Relaxed crystal structures

Gd4Al4O11 (Pm), relaxed in r2SCAN:
{"group": "Pm", "cell": {"a": 5.243, "b": 7.415, "c": 5.298, "beta": 90.17}, "sites": [["Gd", "1a", 0, 0, 0], ["Gd", "1a", 0.4848, 0, 0.5013], ["Gd", "1b", 0.4994, 0.5, 0.5746], ["Gd", "1b", 0.9855, 0.5, 0.0781], ["Al", "2c", 0.4931, 0.2511, 0.0383], ["Al", "2c", 0.9919, 0.2515, 0.5392], ["O", "1a", 0.5633, 0, 0.0547], ["O", "1a", 0.9211, 0, 0.5516], ["O", "1b", 0.422, 0.5, 0.0233], ["O", "2c", 0.2094, 0.2144, 0.2553], ["O", "2c", 0.2766, 0.2126, 0.7536], ["O", "2c", 0.7098, 0.2891, 0.3228], ["O", "2c", 0.7767, 0.2862, 0.823]]}

GdNb3O6 (P6322), relaxed in r2SCAN:
{"group": "P6_322", "cell": {"a": 5.057, "c": 11.727}, "sites": [["Gd", "2c", "1/3", "2/3", 0.25], ["Nb", "6g", 0.3315, 0, 0], ["O", "12i", 0.6615, -0.0044, 0.1111]]}

GdTa3O6 (P6322), relaxed in r2SCAN:
{"group": "P6_322", "cell": {"a": 5.034, "c": 11.773}, "sites": [["Gd", "2c", "1/3", "2/3", 0.25], ["Ta", "6g", 0.3316, 0, 0], ["O", "12i", 0.6628, -0.0031, 0.1115]]}

GdIr3O6 (C2/m), relaxed in r2SCAN:
{"group": "C2/m", "cell": {"a": 5.533, "b": 9.549, "c": 5.214, "beta": 110.44}, "sites": [["Gd", "2c", 0, 0, 0.5], ["Ir", "2b", 0, 0.5, 0], ["Ir", "4g", 0, 0.1669, 0], ["O", "4i", 0.2309, 0, 0.1937], ["O", "8j", 0.231, 0.3335, 0.1932]]}

GdNbO3 (Pca21), relaxed in r2SCAN:
{"group": "Pca2_1", "cell": {"a": 5.764, "b": 8.679, "c": 5.239}, "sites": [["Gd", "4a", 0.9986, 0.3665, 0.22], ["Nb", "4a", 0.125, -0.0035, 0.3135], ["O", "4a", 0.1286, 0.1476, -0.016], ["O", "4a", 0.6237, 0.1513, -0.0227], ["O", "4a", 0.2395, 0.499, 0.4696]]}

GdNbO3 (P21), relaxed in r2SCAN:
{"group": "P2_1", "cell": {"a": 5.762, "b": 5.228, "c": 8.737, "beta": 99.12}, "sites": [["Gd", "2a", 0.968, 0.215, 0.3644], ["Gd", "2a", 0.468, 0.7562, 0.3681], ["Nb", "2a", 0.1246, 0.3268, 0.9967], ["Nb", "2a", 0.6248, 0.3299, 0.0021], ["O", "2a", 0.164, 0.9945, 0.1546], ["O", "2a", 0.6614, 0.9933, 0.1566], ["O", "2a", 0.4071, 0.5001, 0.1443], ["O", "2a", 0.9129, 0.4924, 0.1474], ["O", "2a", 0.245, 0.4856, 0.4857], ["O", "2a", 0.7466, 0.4856, 0.4853]]}

GdTaO3 (P21), relaxed in r2SCAN:
{"group": "P2_1", "cell": {"a": 5.749, "b": 5.198, "c": 8.774, "beta": 99.1}, "sites": [["Gd", "2a", 0.9678, 0.215, 0.3643], ["Gd", "2a", 0.4678, 0.7562, 0.368], ["Ta", "2a", 0.1247, 0.3268, 0.997], ["Ta", "2a", 0.6249, 0.3294, 0.0021], ["O", "2a", 0.1644, 0.9936, 0.1548], ["O", "2a", 0.6613, 0.9926, 0.1565], ["O", "2a", 0.4077, 0.4989, 0.1451], ["O", "2a", 0.913, 0.4932, 0.1481], ["O", "2a", 0.245, 0.4856, 0.4856], ["O", "2a", 0.7468, 0.4856, 0.4852]]}

GdTaO3 (Ima2), relaxed in r2SCAN:
{"group": "Ima2", "cell": {"a": 5.749, "b": 17.33, "c": 5.197}, "sites": [["Gd", "4b", 0.25, 0.1837, 0.756], ["Gd", "4b", 0.25, 0.8176, 0.2155], ["Ta", "4a", 0, 0, 0.328], ["Ta", "4b", 0.25, 0.9976, 0.8275], ["O", "8c", 0.0033, 0.0772, 0.9936], ["O", "4b", 0.25, 0.0728, 0.4985], ["O", "4b", 0.25, 0.925, 0.4923], ["O", "8c", -0.0007, 0.243, 0.4856]]}

GdAlNb2O6 (Ima2), relaxed in r2SCAN:
{"group": "Ima2", "cell": {"a": 5.748, "b": 15.932, "c": 5.149}, "sites": [["Al", "4b", 0.25, 0.2112, 0.52], ["Gd", "4b", 0.25, 0.8163, 0.0423], ["Nb", "4a", 0, 0, 0.3035], ["Nb", "4b", 0.25, 0.0037, 0.7982], ["O", "8c", -0.0045, 0.0782, 0.969], ["O", "4b", 0.25, 0.0917, 0.4765], ["O", "4b", 0.25, 0.9201, 0.4616], ["O", "8c", 0.0355, 0.2524, 0.2764]]}

GdAlNb2O6 (C2), relaxed in r2SCAN:
{"group": "C2", "cell": {"a": 5.009, "b": 8.673, "c": 17.237, "beta": 95.52}, "sites": [["Gd", "2b", 0, 0.5, 0.5], ["Gd", "4c", 0.3894, 0.3332, 0.1566], ["Al", "2a", 0, 0.0037, 0], ["Al", "2a", 0, 0.3332, 0], ["Al", "2a", 0, 0.6627, 0], ["Nb", "4c", 0.7774, 0.0007, 0.3283], ["Nb", "4c", 0.7776, 0.3324, 0.3283], ["Nb", "4c", 0.7748, 0.6666, 0.3283], ["O", "4c", 0.6901, -0.005, 0.0566], ["O", "4c", 0.6755, 0.3332, 0.0594], ["O", "4c", 0.6901, 0.6715, 0.0566], ["O", "4c", 0.0833, -0.0021, 0.2518], ["O", "4c", 0.0883, 0.3336, 0.2519], ["O", "4c", 0.0822, 0.6682, 0.2518], ["O", "4c", 0.1391, -0.0004, 0.4047], ["O", "4c", 0.1338, 0.3354, 0.4047], ["O", "4c", 0.1327, 0.6648, 0.4047]]}

GdTaO3 (Amm2), relaxed in r2SCAN:
{"group": "Amm2", "cell": {"a": 5.748, "b": 17.349, "c": 5.196}, "sites": [["Gd", "4d", 0, 0.1842, 0.756], ["Gd", "4e", 0.5, 0.1819, 0.2167], ["Ta", "2a", 0, 0, 0.8309], ["Ta", "2b", 0.5, 0, 0.8259], ["Ta", "4c", 0.2489, 0, 0.3288], ["O", "8f", 0.2502, 0.0771, 0.9943], ["O", "4d", 0, 0.0737, 0.498], ["O", "4e", 0.5, 0.0742, 0.4938], ["O", "8f", 0.251, 0.2432, 0.4866]]}

GdTaO3 (Amm2), relaxed in HSE06:
{"group": "Amm2", "cell": {"a": 5.742, "b": 17.357, "c": 5.19}, "sites": [["Gd", "4d", 0, 0.1843, 0.756], ["Gd", "4e", 0.5, 0.1821, 0.22], ["Ta", "2a", 0, 0, 0.8335], ["Ta", "2b", 0.5, 0, 0.8283], ["Ta", "4c", 0.249, 0, 0.331], ["O", "8f", 0.2505, 0.0766, 0.9968], ["O", "4d", 0, 0.0733, 0.5009], ["O", "4e", 0.5, 0.0739, 0.4954], ["O", "8f", 0.251, 0.2438, 0.4883]]}

Gd3AlTa4O12 (Pm), relaxed in HSE06:
{"group": "Pm", "cell": {"a": 5.173, "b": 5.702, "c": 8.398, "beta": 96.17}, "sites": [["Gd", "1b", 0.107, 0.5, 0.352], ["Gd", "1a", 0.1201, 0, 0.625], ["Gd", "1b", 0.6549, 0.5, 0.618], ["Al", "1a", 0.5883, 0, 0.4021], ["Ta", "2c", 0.2958, 0.2509, 0.0012], ["Ta", "1a", 0.7955, 0, -0.0013], ["Ta", "1b", 0.79, 0.5, -0.0032], ["O", "2c", 0.9885, 0.2507, 0.1462], ["O", "1a", 0.5012, 0, 0.1727], ["O", "1b", 0.4773, 0.5, 0.1543], ["O", "2c", 0.3764, 0.2304, 0.4885], ["O", "2c", 0.846, 0.2317, 0.47], ["O", "2c", 0.931, 0.2509, 0.8365], ["O", "1a", 0.4366, 0, 0.8491], ["O", "1b", 0.4335, 0.5, 0.8444]]}

GdAlNb2O6 (C2/m), relaxed in r2SCAN:
{"group": "C2/m", "cell": {"a": 5.01, "b": 8.659, "c": 17.346, "beta": 95.61}, "sites": [["Gd", "2d", 0, 0.5, 0.5], ["Gd", "4i", 0.7155, 0, 0.1556], ["Al", "2a", 0, 0, 0], ["Al", "4g", 0, 0.3295, 0], ["Nb", "4i", 0.7803, 0, 0.3325], ["Nb", "8j", 0.7758, 0.3325, 0.3277], ["O", "4i", 0.3636, 0, 0.059], ["O", "8j", 0.348, 0.338, 0.0563], ["O", "4i", 0.0763, 0, 0.2533], ["O", "8j", 0.0892, 0.3382, 0.2532], ["O", "4i", 0.144, 0, 0.405], ["O", "8j", 0.1312, 0.3331, 0.4054]]}
